Relaxed surfaces of Ge2InTeGa (I-4m2)

Miller indices refer to the conventional cell with roughly a = 4.3 Å, c = 30.1 Å. A slab's termination, or an adsorbate's site, needn't be the most stable one. Unless it was free, the lattice is the bulk crystal's, which may come from another functional.

A (1 1 10) slab (10 Ga, 20 Ge, 10 In and 10 Te atoms), relaxed in r2SCAN+rVV10:
50
Lattice="6.0441 0 0 0 21.426 0 0 0 23.5994" pbc="T T F"
Ge 0.229 4.423 6.652
Te 5.852 21.289 7.19
Te 0.11 9.061 7.441
Ge 6.022 16.855 7.369
Ge 0.312 13.097 7.554
In 4.695 2.556 7.705
In 5.007 6.472 7.658
Ga 4.927 18.946 8.04
Ga 4.819 11.333 8.26
Ge 4.841 14.917 8.299
In 1.281 4.41 9.156
Ga 1.363 16.77 9.438
Ge 2.814 2.327 9.46
In 1.269 0.238 9.638
Te 2.935 6.761 9.639
Te 2.749 19.16 9.589
Ga 1.413 9.049 9.788
Ge 2.974 10.923 9.789
Ge 1.433 12.89 9.846
Ge 2.906 14.9 9.799
In 4.324 2.21 11.581
Ge 5.994 8.813 11.736
Ga 4.482 14.771 11.703
Ge 5.861 0.114 11.8
Te 5.96 4.616 11.757
Ge 4.489 10.827 11.8
Te 5.96 17.037 11.843
Ga 4.482 6.882 11.897
Ge 5.994 12.84 11.863
In 4.324 19.444 12.018
Ge 2.906 6.754 13.8
Ge 1.433 8.763 13.754
Ge 2.974 10.731 13.811
Ga 1.413 12.605 13.812
Te 2.749 2.494 14.01
Te 2.935 14.892 13.961
In 1.269 21.416 13.962
Ge 2.814 19.327 14.139
Ga 1.363 4.883 14.161
In 1.281 17.243 14.443
Ge 4.841 6.736 15.301
Ga 4.819 10.32 15.34
Ga 4.927 2.708 15.56
In 5.007 15.181 15.941
In 4.695 19.097 15.894
Ge 0.312 8.557 16.046
Ge 6.022 4.799 16.23
Te 0.11 12.592 16.159
Te 5.852 0.365 16.41
Ge 0.229 17.23 16.948

A (118) slab (20 Ga, 40 Ge, 20 In and 20 Te atoms), relaxed in r2SCAN+rVV10 with the first 34 atoms held:
100
Lattice="6.0441 0 0 0 38.8267 0 0 0 26.1635" pbc="T T F"
Ge 3.022 4.359 11.053
Ge 0 23.773 11.053
Te 0 19.272 11.333
Te 3.022 38.686 11.333
In 1.511 2.311 11.354
In 4.533 21.724 11.354
Ga 4.533 17.002 11.458
Ga 1.511 36.415 11.458
Ge 0 15.13 11.899
Ge 3.022 34.543 11.899
Ge 4.533 13.125 12.235
Ge 1.511 32.539 12.235
Ge 0 11.12 12.571
Ge 3.022 30.534 12.571
Ga 4.533 9.249 13.012
Ga 1.511 28.662 13.012
In 4.533 4.526 13.117
Te 0 6.978 13.137
In 1.511 23.94 13.117
Te 3.022 26.392 13.137
Ge 0 2.478 13.417
Ge 3.022 21.891 13.417
In 4.533 0.429 13.718
Te 3.022 17.39 13.698
In 1.511 19.842 13.718
Te 0 36.804 13.698
Ga 1.511 15.12 13.823
Ga 4.533 34.534 13.823
Ge 3.022 13.248 14.264
Ge 0 32.662 14.264
Ge 1.511 11.243 14.6
Ge 4.533 30.657 14.6
Ge 3.022 9.239 14.935
Ge 0 28.652 14.935
Ge 5.496 19.032 7.526
Ge 0.262 14.839 7.622
Ge 2.17 36.838 7.763
Ge 0.375 6.144 8.077
Ge 3.478 25.632 8.052
Te 0.171 10.803 8.249
Te 3.258 30.298 8.161
Ge 4.862 16.801 8.268
Ge 2.887 34.624 8.441
Ga 4.839 13.137 8.622
Ga 1.777 32.446 8.71
In 5.078 8.241 8.844
Te 3.215 21.045 8.838
In 2.081 27.722 8.773
Te 5.923 1.604 8.87
Ga 4.29 38.087 9.003
Ga 1.463 18.936 9.087
In 4.872 4.278 9.213
In 1.891 23.836 9.224
Ge 0.15 36.47 9.484
Ge 2.847 16.928 9.612
Ge 1.45 14.883 9.898
Ge 4.779 34.416 10.005
Ge 3.017 12.935 10.229
Ge 6.016 32.302 10.287
In 1.417 6.373 10.568
Ga 1.457 11.082 10.586
In 4.465 25.824 10.58
Ga 4.461 30.473 10.6
Te 0.03 28.249 10.705
Te 3.012 8.826 10.764
Ga 4.559 26.776 15.335
Te 2.889 5.136 15.513
In 1.448 2.609 15.585
Ga 1.323 7.507 15.554
In 4.544 22.071 15.56
Te 0.127 24.556 15.624
Ge 2.966 0.5 15.824
Ge 6.023 19.944 15.832
Te 0.065 15.558 16.1
Te 3.028 34.908 16.102
Ga 4.617 13.273 16.224
Ga 1.432 32.686 16.244
In 4.426 17.922 16.26
In 1.379 37.307 16.276
Ge 0.107 11.373 16.633
Ge 2.926 30.825 16.583
Ge 4.429 9.581 16.925
Ge 1.382 28.842 16.953
Ga 4.999 5.495 17.135
Ga 2.317 24.958 17.322
Ge 3.301 27.239 17.404
In 4.814 0.435 17.627
In 1.826 19.824 17.635
Ge 5.989 7.687 17.719
Ga 2.371 11.006 17.733
Te 5.992 3.159 17.982
Te 3.134 22.542 18.028
In 2.123 15.975 18.063
In 5.07 35.396 18.073
Ga 4.752 30.562 18.159
Te 3.329 13.449 18.588
Te 0.158 32.804 18.617
Ge 3.469 18.094 18.802
Ge 5.566 28.303 18.776
Ge 0.394 37.498 18.802

A (001) slab (4 Ga, 8 Ge, 4 In and 4 Te atoms), relaxed in r2SCAN+rVV10 with the first 10 atoms held:
20
Lattice="6.0441 0 0 0 6.0441 0 0 0 29.5306" pbc="T T F"
Ge 4.533 1.511 11.419
Ge 1.511 4.533 11.419
Ge 0 0 12.778
Ge 3.022 3.022 12.778
Ga 1.511 1.511 13.968
Ga 4.533 4.533 13.968
Te 3.022 0 15.667
Te 0 3.022 15.667
In 4.533 1.511 17.598
In 1.511 4.533 17.598
Te 0 0 7.054
Ga 1.245 1.245 8.926
Ga 4.799 4.799 8.926
Ge 3.022 0 10.041
Ge 0 3.022 10.042
Ge 0 0 19.03
Ge 3.022 3.022 19.029
In 1.258 1.764 20.409
In 4.786 4.28 20.409
Te 0 3.022 22.505

A (105) slab (6 Ga, 12 Ge, 6 In and 6 Te atoms), relaxed in r2SCAN+rVV10 with the first 10 atoms held:
30
Lattice="4.2738 0 0 -2.1369 18.5719 0 0 0 22.664" pbc="T T F"
Te 0 7.229 10.666
Ge 2.137 3.636 10.752
Ge 2.137 11.196 10.843
Ge 0 0.183 10.935
Te 0 15.162 11.021
Ga 0 4.61 11.436
Ge 2.137 1.295 11.717
In 0 12.353 11.658
In 2.137 8.808 11.777
Ga 2.137 16.552 11.998
Te 0 9.739 6.985
Ge 2.137 13.647 7.117
Te 0 17.71 7.259
Ge 2.137 6.147 7.569
Ge 0 2.584 7.85
Ga 0 7.274 7.9
In 0 14.912 8.003
Ge 2.137 3.814 8.225
In 2.137 11.232 8.182
Ga 0 0.209 8.481
Te 0 4.967 14.103
Ge 2.137 1.221 14.245
Ge 2.137 8.377 14.444
Ga 0 2.365 14.456
Ge 2.137 16.781 14.459
In 0 9.737 14.734
Te 0 12.723 14.651
Ga 2.137 14.391 14.772
Ge 0 17.663 15.541
In 2.137 6.009 16.018
